Relaxed structures: amorphous Zr0.7P0.3O2.15 on 4H-SiC

The learned potential PET-MAD made the insulator by melting and quenching. DFT then relaxed each cell, the stacks only partly.

A periodic stack with two interfaces, and hydrogen caps where the channel is cut (C120H24O83P10Si120Zr23), relaxed in r2SCAN:
380
Lattice="9.2284 5.328 0 -9.2284 5.328 0 0 0 45.6685" pbc="T T T"
Si 1.561 2.623 0.018
Si 0.003 5.29 0.019
Si 6.134 5.335 0.029
Si -1.527 7.971 0.046
Si -4.537 7.998 0.121
C -7.685 4.468 0.538
C -3.099 1.79 0.615
C -0.003 1.788 0.616
C -1.547 4.426 0.635
C 1.553 4.408 0.595
C -4.618 4.462 0.577
C 0.027 7.095 0.633
C 3.063 7.106 0.553
C -1.548 9.761 0.626
C 4.623 4.453 0.693
C -6.125 7.117 0.656
C -3.038 7.067 0.684
Si -3.083 1.78 2.504
Si -0.003 1.781 2.506
Si -7.689 4.446 2.484
Si -4.612 4.446 2.494
Si -1.544 4.436 2.508
Si 1.541 4.43 2.503
Si 4.617 4.446 2.541
Si 7.687 4.438 2.513
Si -6.149 7.104 2.532
Si -3.065 7.091 2.535
Si 0.007 7.101 2.512
Si 3.073 7.102 2.485
C -1.538 0.888 3.142
C 1.538 0.888 3.142
C -6.152 3.552 3.142
C -3.076 3.552 3.142
C 0 3.552 3.142
C 3.076 3.552 3.142
C 6.152 3.552 3.142
C -4.614 6.216 3.142
C -1.538 6.216 3.142
C 1.538 6.216 3.142
C 4.614 6.216 3.142
C 0 8.88 3.142
Si -1.538 0.888 5.036
Si 1.538 0.888 5.036
Si -6.152 3.552 5.036
Si -3.076 3.552 5.036
Si 0 3.552 5.036
Si 3.076 3.552 5.036
Si 6.152 3.552 5.036
Si -4.614 6.216 5.036
Si -1.538 6.216 5.036
Si 1.538 6.216 5.036
Si 4.614 6.216 5.036
Si 0 8.88 5.036
C -3.076 1.776 5.666
C 0 1.776 5.666
C 3.076 1.776 5.666
C -7.69 4.44 5.666
C -4.614 4.44 5.666
C -1.538 4.44 5.666
C 1.538 4.44 5.666
C 4.614 4.44 5.666
C 7.69 4.44 5.666
C -3.076 7.104 5.666
C 0 7.104 5.666
C 3.076 7.104 5.666
Si -3.076 1.776 7.554
Si 0 1.776 7.554
Si 3.076 1.776 7.554
Si -7.69 4.44 7.554
Si -4.614 4.44 7.554
Si -1.538 4.44 7.554
Si 1.538 4.44 7.554
Si 4.614 4.44 7.554
Si 7.69 4.44 7.554
Si -3.076 7.104 7.554
Si 0 7.104 7.554
Si 3.076 7.104 7.554
C 0 0 8.178
C -4.614 2.664 8.178
C -1.538 2.664 8.178
C 1.538 2.664 8.178
C 4.614 2.664 8.178
C -6.152 5.328 8.178
C -3.076 5.328 8.178
C 0 5.328 8.178
C 3.076 5.328 8.178
C 6.152 5.328 8.178
C -1.538 7.992 8.178
C 1.538 7.992 8.178
Si 0 0 10.071
Si -4.614 2.664 10.071
Si -1.538 2.664 10.071
Si 1.538 2.664 10.071
Si 4.614 2.664 10.071
Si -6.152 5.328 10.071
Si -3.076 5.328 10.071
Si 0 5.328 10.071
Si 3.076 5.328 10.071
Si 6.152 5.328 10.071
Si -1.538 7.992 10.071
Si 1.538 7.992 10.071
C -3.076 1.776 10.702
C 0 1.776 10.702
C 3.076 1.776 10.702
C -7.69 4.44 10.702
C -4.614 4.44 10.702
C -1.538 4.44 10.702
C 1.538 4.44 10.702
C 4.614 4.44 10.702
C 7.69 4.44 10.702
C -3.076 7.104 10.702
C 0 7.104 10.702
C 3.076 7.104 10.702
H -3.076 1.776 11.772
H 0 1.776 11.772
H 3.076 1.776 11.772
H -7.69 4.44 11.772
H -4.614 4.44 11.772
H -1.538 4.44 11.772
H 1.538 4.44 11.772
H 4.614 4.44 11.772
H 7.69 4.44 11.772
H -3.076 7.104 11.772
H 0 7.104 11.772
H 3.076 7.104 11.772
H -3.076 1.776 15.632
H 0 1.776 15.632
H 3.076 1.776 15.632
H -7.69 4.44 15.632
H -4.614 4.44 15.632
H -1.538 4.44 15.632
H 1.538 4.44 15.632
H 4.614 4.44 15.632
H 7.69 4.44 15.632
H -3.076 7.104 15.632
H 0 7.104 15.632
H 3.076 7.104 15.632
C -3.076 1.776 16.702
C 0 1.776 16.702
C 3.076 1.776 16.702
C -7.69 4.44 16.702
C -4.614 4.44 16.702
C -1.538 4.44 16.702
C 1.538 4.44 16.702
C 4.614 4.44 16.702
C 7.69 4.44 16.702
C -3.076 7.104 16.702
C 0 7.104 16.702
C 3.076 7.104 16.702
Si 0 0 17.333
Si -4.614 2.664 17.333
Si -1.538 2.664 17.333
Si 1.538 2.664 17.333
Si 4.614 2.664 17.333
Si -6.152 5.328 17.333
Si -3.076 5.328 17.333
Si 0 5.328 17.333
Si 3.076 5.328 17.333
Si 6.152 5.328 17.333
Si -1.538 7.992 17.333
Si 1.538 7.992 17.333
C 0 0 19.227
C -4.614 2.664 19.227
C -1.538 2.664 19.227
C 1.538 2.664 19.227
C 4.614 2.664 19.227
C -6.152 5.328 19.227
C -3.076 5.328 19.227
C 0 5.328 19.227
C 3.076 5.328 19.227
C 6.152 5.328 19.227
C -1.538 7.992 19.227
C 1.538 7.992 19.227
Si -3.076 1.776 19.85
Si 0 1.776 19.85
Si 3.076 1.776 19.85
Si -7.69 4.44 19.85
Si -4.614 4.44 19.85
Si -1.538 4.44 19.85
Si 1.538 4.44 19.85
Si 4.614 4.44 19.85
Si 7.69 4.44 19.85
Si -3.076 7.104 19.85
Si 0 7.104 19.85
Si 3.076 7.104 19.85
C -3.076 1.776 21.738
C 0 1.776 21.738
C 3.076 1.776 21.738
C -7.69 4.44 21.738
C -4.614 4.44 21.738
C -1.538 4.44 21.738
C 1.538 4.44 21.738
C 4.614 4.44 21.738
C 7.69 4.44 21.738
C -3.076 7.104 21.738
C 0 7.104 21.738
C 3.076 7.104 21.738
Si -1.538 0.888 22.369
Si 1.538 0.888 22.369
Si -6.152 3.552 22.369
Si -3.076 3.552 22.369
Si 0 3.552 22.369
Si 3.076 3.552 22.369
Si 6.152 3.552 22.369
Si -4.614 6.216 22.369
Si -1.538 6.216 22.369
Si 1.538 6.216 22.369
Si 4.614 6.216 22.369
Si 0 8.88 22.369
C -1.538 0.888 24.262
C 1.538 0.888 24.262
C -6.152 3.552 24.262
C -3.076 3.552 24.262
C 0 3.552 24.262
C 3.076 3.552 24.262
C 6.152 3.552 24.262
C -4.614 6.216 24.262
C -1.538 6.216 24.262
C 1.538 6.216 24.262
C 4.614 6.216 24.262
C 0 8.88 24.262
Si -3.078 1.78 24.916
Si -0.002 1.779 24.928
Si -4.618 4.431 24.88
Si -1.537 4.441 24.852
Si 1.555 4.427 24.866
Si 4.608 4.436 24.908
Si 7.689 4.441 24.896
Si -6.152 7.102 24.897
Si -3.083 7.102 24.875
Si 0.004 7.116 24.868
Si 3.071 7.102 24.904
Si 1.529 9.762 24.903
C 1.569 4.401 26.717
C -1.528 4.462 26.717
C -0.001 7.13 26.733
C -4.62 4.416 26.765
C 4.599 4.429 26.814
C 7.676 4.442 26.791
C -6.156 7.08 26.786
C -3.098 7.092 26.755
C 3.056 7.096 26.798
C 1.507 9.759 26.806
C -3.08 1.795 26.857
C -0.013 1.789 26.9
Si 0.053 5.339 27.226
Si -3.081 5.319 27.296
Si -1.548 2.742 27.425
Si -6.16 5.3 27.375
Si 3.045 5.316 27.433
Si 6.14 5.319 27.42
Si -4.63 7.958 27.424
Si -1.553 7.967 27.361
Si -0.027 10.638 27.446
Si 1.577 2.667 27.469
Si 1.519 7.978 27.456
Si 4.568 7.986 27.457
O 0.319 5.397 28.788
O -6.148 5.128 28.983
O -3.052 5.186 28.96
O -1.653 7.925 28.969
O 1.78 2.697 29.087
O -1.622 3.122 29.093
O 6.065 5.301 29.07
O 3.005 5.372 29.101
O -4.604 7.902 29.079
O 1.559 7.923 29.132
O 4.447 7.93 29.124
O -0.076 10.53 29.102
P -2.194 4.321 29.929
Zr 1.133 6.094 30.38
Zr 4.628 6.128 30.352
Zr -2.93 8.559 30.354
Zr -6.329 3.849 30.453
O -1.161 5.248 30.554
Zr 3.033 2.789 30.65
P 8.973 5.277 30.66
O -3.076 3.83 31.048
O 4.561 4.209 31.032
O -1.44 9.726 31.118
O -0.345 1.325 31.169
O 0.968 9.752 31.229
O -6.087 6.29 31.286
O 2.876 6.993 31.26
O 1.574 4.204 31.683
O -3.012 7.109 31.653
O 0.113 7.098 31.766
O 5.352 6.835 32.07
O -5.882 3.919 32.439
O -0.731 3.824 32.495
Zr -1.675 5.995 32.513
Zr -2.588 2.817 33.002
P 0.729 3.74 32.964
O 3.656 2.719 33.131
Zr 0.448 8.678 33.185
Zr -6.065 5.915 33.346
O 1.122 2.342 33.394
Zr 3.588 7.198 33.379
O -2.71 4.793 33.732
O 3.828 5.191 33.751
O -7.749 5.093 34.024
O -1.012 7.195 34.035
O -0.953 9.81 34.032
O 0.831 4.791 34.083
P 4.118 3.738 34.217
O 1.728 7.507 34.194
O -1.502 1.904 34.285
O -4.223 2.862 34.329
O 5.623 3.483 34.371
O -4.942 5.627 34.914
Zr 0.063 0.969 34.966
O 3.361 3.518 35.514
Zr 0.029 6.171 35.535
Zr -1.985 9.083 35.612
Zr -3.481 4.534 35.738
O -1.568 5.245 36.079
O 6.137 5.486 36.056
O 1.077 2.12 36.229
O -0.343 7.934 36.362
O -2.999 2.672 36.559
O 8.72 5.075 36.553
O 4.07 6.678 36.636
P 5.684 6.642 36.911
O 1.794 5.631 36.992
O -3.095 7.907 37.086
Zr 2.098 3.386 37.257
P 2.833 6.643 37.646
O 2.243 8.04 37.614
O -4.418 4.784 37.72
Zr 0.494 9.158 37.88
O 3.935 3.293 38.139
O 5.932 6.392 38.375
P -3.89 8.095 38.356
O 1.23 2.885 38.937
P -4.93 5.398 39.02
O -6.415 5.743 38.98
O 3.31 6.172 38.977
O -0.471 7.926 38.982
O -4.039 6.75 39.164
O 6.054 3.742 39.309
O 0.007 10.429 39.379
Zr 0.934 1.342 40.152
Zr 5.187 5.721 40.183
O -4.586 4.644 40.314
Zr -1.342 8.734 40.563
O 3.893 4.777 41.179
O -0.614 1.792 41.256
O -2.107 7.156 41.334
O 5.438 7.351 41.406
O 6.65 4.92 41.502
O 2.569 8.277 41.774
O 0.212 9.107 41.926
O -7.438 6.072 41.972
Zr -4.78 3.487 42.13
O 0.585 6.693 42.055
O 3.49 2.415 42.278
P 1.18 8.02 42.424
Zr -1.531 0.989 42.821
P 2.567 1.499 43.033
Zr 4.574 4.214 42.954
Zr -1.41 6.241 42.977
O -6.041 5.658 43.937
O -0.228 0.131 44.03
O 1.674 2.348 44.01
O -1.659 2.573 44.017
O -4.701 2.863 43.987
O 3.23 5.152 44.038
O -2.968 5.331 43.962
O 6.079 5.355 44.04
O 1.454 8.131 43.96
O -0.072 5.237 44.086
O -1.471 7.837 44.084
O -4.322 8.035 44.208
Si -4.628 2.689 45.618
Si -1.56 2.671 45.647
Si -3.056 5.321 45.619
Si 9.184 5.349 45.643
Si 1.518 8.002 45.627
Si 3.096 5.296 45.659
Si -6.125 5.387 45.65

A periodic stack with two interfaces, and hydrogen caps where the channel is cut (C120H24O83P10Si120Zr23), relaxed in r2SCAN:
380
Lattice="9.2284 5.328 0 -9.2284 5.328 0 0 0 45.734" pbc="T T T"
Si 4.632 2.698 0.039
Si 3.03 5.346 0.034
Si 6.142 5.335 0.046
Si -3.074 5.355 0.005
Si 1.543 8.008 0.037
Si -1.484 2.664 0.051
Si -1.524 7.999 0.07
C -3.05 1.782 0.637
C 0.03 1.761 0.644
C -4.596 4.447 0.622
C 1.521 4.428 0.615
C -7.67 4.46 0.618
C -1.531 4.459 0.592
C 4.596 4.467 0.646
C 7.696 4.457 0.62
C -6.13 7.102 0.576
C -3.069 7.12 0.649
C 3.105 7.129 0.595
C 0.011 7.104 0.651
Si -3.073 1.776 2.521
Si 0.009 1.769 2.517
Si -7.685 4.448 2.506
Si -4.613 4.439 2.508
Si -1.536 4.445 2.502
Si 1.531 4.434 2.505
Si 4.609 4.444 2.528
Si 7.694 4.446 2.517
Si -6.15 7.1 2.491
Si -3.076 7.103 2.528
Si 0.002 7.099 2.522
Si 3.085 7.11 2.504
C -1.538 0.888 3.142
C 1.538 0.888 3.142
C -6.152 3.552 3.142
C -3.076 3.552 3.142
C 0 3.552 3.142
C 3.076 3.552 3.142
C 6.152 3.552 3.142
C -4.614 6.216 3.142
C -1.538 6.216 3.142
C 1.538 6.216 3.142
C 4.614 6.216 3.142
C 0 8.88 3.142
Si -1.538 0.888 5.036
Si 1.538 0.888 5.036
Si -6.152 3.552 5.036
Si -3.076 3.552 5.036
Si 0 3.552 5.036
Si 3.076 3.552 5.036
Si 6.152 3.552 5.036
Si -4.614 6.216 5.036
Si -1.538 6.216 5.036
Si 1.538 6.216 5.036
Si 4.614 6.216 5.036
Si 0 8.88 5.036
C -3.076 1.776 5.666
C 0 1.776 5.666
C 3.076 1.776 5.666
C -7.69 4.44 5.666
C -4.614 4.44 5.666
C -1.538 4.44 5.666
C 1.538 4.44 5.666
C 4.614 4.44 5.666
C 7.69 4.44 5.666
C -3.076 7.104 5.666
C 0 7.104 5.666
C 3.076 7.104 5.666
Si -3.076 1.776 7.554
Si 0 1.776 7.554
Si 3.076 1.776 7.554
Si -7.69 4.44 7.554
Si -4.614 4.44 7.554
Si -1.538 4.44 7.554
Si 1.538 4.44 7.554
Si 4.614 4.44 7.554
Si 7.69 4.44 7.554
Si -3.076 7.104 7.554
Si 0 7.104 7.554
Si 3.076 7.104 7.554
C 0 0 8.178
C -4.614 2.664 8.178
C -1.538 2.664 8.178
C 1.538 2.664 8.178
C 4.614 2.664 8.178
C -6.152 5.328 8.178
C -3.076 5.328 8.178
C 0 5.328 8.178
C 3.076 5.328 8.178
C 6.152 5.328 8.178
C -1.538 7.992 8.178
C 1.538 7.992 8.178
Si 0 0 10.071
Si -4.614 2.664 10.071
Si -1.538 2.664 10.071
Si 1.538 2.664 10.071
Si 4.614 2.664 10.071
Si -6.152 5.328 10.071
Si -3.076 5.328 10.071
Si 0 5.328 10.071
Si 3.076 5.328 10.071
Si 6.152 5.328 10.071
Si -1.538 7.992 10.071
Si 1.538 7.992 10.071
C -3.076 1.776 10.702
C 0 1.776 10.702
C 3.076 1.776 10.702
C -7.69 4.44 10.702
C -4.614 4.44 10.702
C -1.538 4.44 10.702
C 1.538 4.44 10.702
C 4.614 4.44 10.702
C 7.69 4.44 10.702
C -3.076 7.104 10.702
C 0 7.104 10.702
C 3.076 7.104 10.702
H -3.076 1.776 11.772
H 0 1.776 11.772
H 3.076 1.776 11.772
H -7.69 4.44 11.772
H -4.614 4.44 11.772
H -1.538 4.44 11.772
H 1.538 4.44 11.772
H 4.614 4.44 11.772
H 7.69 4.44 11.772
H -3.076 7.104 11.772
H 0 7.104 11.772
H 3.076 7.104 11.772
H -3.076 1.776 15.632
H 0 1.776 15.632
H 3.076 1.776 15.632
H -7.69 4.44 15.632
H -4.614 4.44 15.632
H -1.538 4.44 15.632
H 1.538 4.44 15.632
H 4.614 4.44 15.632
H 7.69 4.44 15.632
H -3.076 7.104 15.632
H 0 7.104 15.632
H 3.076 7.104 15.632
C -3.076 1.776 16.702
C 0 1.776 16.702
C 3.076 1.776 16.702
C -7.69 4.44 16.702
C -4.614 4.44 16.702
C -1.538 4.44 16.702
C 1.538 4.44 16.702
C 4.614 4.44 16.702
C 7.69 4.44 16.702
C -3.076 7.104 16.702
C 0 7.104 16.702
C 3.076 7.104 16.702
Si 0 0 17.333
Si -4.614 2.664 17.333
Si -1.538 2.664 17.333
Si 1.538 2.664 17.333
Si 4.614 2.664 17.333
Si -6.152 5.328 17.333
Si -3.076 5.328 17.333
Si 0 5.328 17.333
Si 3.076 5.328 17.333
Si 6.152 5.328 17.333
Si -1.538 7.992 17.333
Si 1.538 7.992 17.333
C 0 0 19.227
C -4.614 2.664 19.227
C -1.538 2.664 19.227
C 1.538 2.664 19.227
C 4.614 2.664 19.227
C -6.152 5.328 19.227
C -3.076 5.328 19.227
C 0 5.328 19.227
C 3.076 5.328 19.227
C 6.152 5.328 19.227
C -1.538 7.992 19.227
C 1.538 7.992 19.227
Si -3.076 1.776 19.85
Si 0 1.776 19.85
Si 3.076 1.776 19.85
Si -7.69 4.44 19.85
Si -4.614 4.44 19.85
Si -1.538 4.44 19.85
Si 1.538 4.44 19.85
Si 4.614 4.44 19.85
Si 7.69 4.44 19.85
Si -3.076 7.104 19.85
Si 0 7.104 19.85
Si 3.076 7.104 19.85
C -3.076 1.776 21.738
C 0 1.776 21.738
C 3.076 1.776 21.738
C -7.69 4.44 21.738
C -4.614 4.44 21.738
C -1.538 4.44 21.738
C 1.538 4.44 21.738
C 4.614 4.44 21.738
C 7.69 4.44 21.738
C -3.076 7.104 21.738
C 0 7.104 21.738
C 3.076 7.104 21.738
Si -1.538 0.888 22.368
Si 1.538 0.888 22.368
Si -6.152 3.552 22.368
Si -3.076 3.552 22.368
Si 0 3.552 22.368
Si 3.076 3.552 22.368
Si 6.152 3.552 22.368
Si -4.614 6.216 22.368
Si -1.538 6.216 22.368
Si 1.538 6.216 22.368
Si 4.614 6.216 22.368
Si 0 8.88 22.368
C -1.538 0.888 24.262
C 1.538 0.888 24.262
C -6.152 3.552 24.262
C -3.076 3.552 24.262
C 0 3.552 24.262
C 3.076 3.552 24.262
C 6.152 3.552 24.262
C -4.614 6.216 24.262
C -1.538 6.216 24.262
C 1.538 6.216 24.262
C 4.614 6.216 24.262
C 0 8.88 24.262
Si -3.072 1.777 24.881
Si -0.005 1.77 24.858
Si -4.619 4.437 24.886
Si -1.55 4.443 24.875
Si 1.546 4.444 24.879
Si 4.622 4.436 24.892
Si -6.156 7.1 24.9
Si -3.091 7.108 24.93
Si -0.007 7.104 24.909
Si 3.073 7.1 24.903
Si -1.535 9.761 24.879
Si 1.539 9.758 24.906
C -0.022 1.767 26.72
C -4.639 4.425 26.739
C -1.525 9.749 26.725
C -3.074 1.774 26.767
C 3.039 1.771 26.819
C -1.567 4.447 26.75
C 1.553 4.447 26.779
C 4.63 4.44 26.782
C -0.028 7.09 26.837
C 3.064 7.085 26.819
C 1.532 9.743 26.808
C -3.132 7.11 26.866
Si -1.549 2.665 27.314
Si 1.484 2.654 27.325
Si -0.024 5.303 27.337
Si -6.159 5.303 27.437
Si -3.133 5.306 27.445
Si 3.12 5.314 27.406
Si 6.206 5.324 27.389
Si 9.218 5.322 27.377
Si 1.52 7.969 27.442
Si 4.622 7.983 27.386
Si 4.541 2.693 27.454
Si -1.582 8.008 27.468
O -0.034 0.073 28.995
O -4.553 2.645 29.003
O -1.323 2.798 29.004
O 1.186 2.793 28.99
O -0.04 4.983 29.006
O -3.267 5.168 29.04
O 6.394 5.33 28.974
O 4.162 2.88 29.122
O 3.298 5.206 29.094
O -6.077 5.278 29.052
O 1.501 7.826 29.085
O -1.612 8.136 29.076
P -0.071 3.521 29.557
P 3.772 4.07 30.078
Zr -4.74 4.229 30.138
Zr -1.375 9.858 30.154
P 1.481 7.971 30.654
O 4.98 4.33 30.939
O 2.596 3.856 31.037
O -0.073 3.565 31.052
O 2.814 8.549 31.086
O 0.287 8.801 31.061
O 1.315 6.509 31.19
O -3.538 4.48 31.726
O 7.148 5.493 31.781
Zr 1.157 4.817 32.248
Zr 5.757 4.766 32.88
O -0.73 5.129 33.122
O 4.055 5.953 33.161
O -1.858 8.705 33.259
Zr -2.701 4.701 33.396
O -6.668 6.681 33.437
O 4.49 3.032 33.463
O -2.67 2.761 33.871
O 1.756 6.154 33.896
O -4.251 5.945 34.005
P -5.284 7.076 34.04
O 1.093 3.706 34.217
P 3.223 6.506 34.308
O 3.445 7.981 34.626
P -1.344 8.391 34.626
O 6.334 5.758 34.666
O -0.464 7.182 34.722
P -2.346 1.799 35.036
Zr 1.245 1.796 35.012
O -0.808 1.757 35.203
Zr 0.102 5.296 35.153
O -2.741 7.926 35.335
O -0.738 9.497 35.445
O -5.759 7.257 35.538
O -1.812 4.793 35.644
O 3.452 5.854 35.713
O -7.719 5.422 36.136
O -3.023 2.346 36.321
O 1.509 7.888 36.703
Zr 3.393 7.637 36.813
P -2.872 7.685 36.858
O 0.716 4.802 37.05
O 1.542 2.456 37.061
O -4.921 4.217 37.084
O -3.702 6.442 37.077
O 5.671 3.692 37.349
Zr -2.877 4.305 37.332
Zr -6.031 5.994 37.348
Zr 0.361 9.41 37.281
O -1.485 7.571 37.456
P 1.05 3.607 37.968
O 7.764 5.008 38.059
P 6.422 4.514 38.563
O -7.314 4.801 38.581
O -0.24 3.15 38.67
O -1.985 5.326 38.889
O -5.505 7.029 38.873
O 3.305 7.52 38.909
O -2.952 3.002 39
O 2.1 3.98 38.997
O 5.436 5.578 38.967
O 0.27 8.173 39.131
O -2.662 8.729 39.59
Zr -1.296 7.131 39.716
Zr 4.922 7.381 40.096
Zr 1.896 8.816 40.221
Zr -1.358 3.777 40.322
Zr 3.295 2.877 40.387
O -0.612 5.559 40.921
O -5.517 3.441 41.177
O 2.336 1.588 41.386
O -2.962 3.245 41.61
O 4.917 3.175 41.636
O 2.73 4.601 41.596
O -3.822 5.857 41.637
O 1.195 7.302 41.624
O 0.978 9.98 41.604
O -1.144 1.13 41.687
O 0.196 3.379 41.676
O 5.077 6.157 41.737
O -1.491 7.868 41.677
Zr 0.937 5.259 42.285
Zr 0.716 1.439 42.518
Zr -4.634 4.427 42.751
Zr -3.078 7.251 42.795
Zr -2.572 1.661 42.881
Zr 4.322 4.66 42.878
Zr 0.105 8.642 42.857
O -6.006 5.202 44.028
O 0.033 10.576 44.044
O 1.5 2.526 44.066
O -4.315 2.773 44.057
O 4.764 2.865 44.126
O 2.911 5.332 44.128
O 0.032 5.412 44.05
O 6.015 5.372 44.11
O -3.173 5.492 44.088
O -1.374 2.565 44.165
O -1.533 8.021 44.159
O 1.445 8.03 44.16
Si 1.543 2.645 45.688
Si -4.555 2.687 45.71
Si -9.208 5.328 45.711
Si -6.122 5.315 45.674
Si 0.011 5.345 45.691
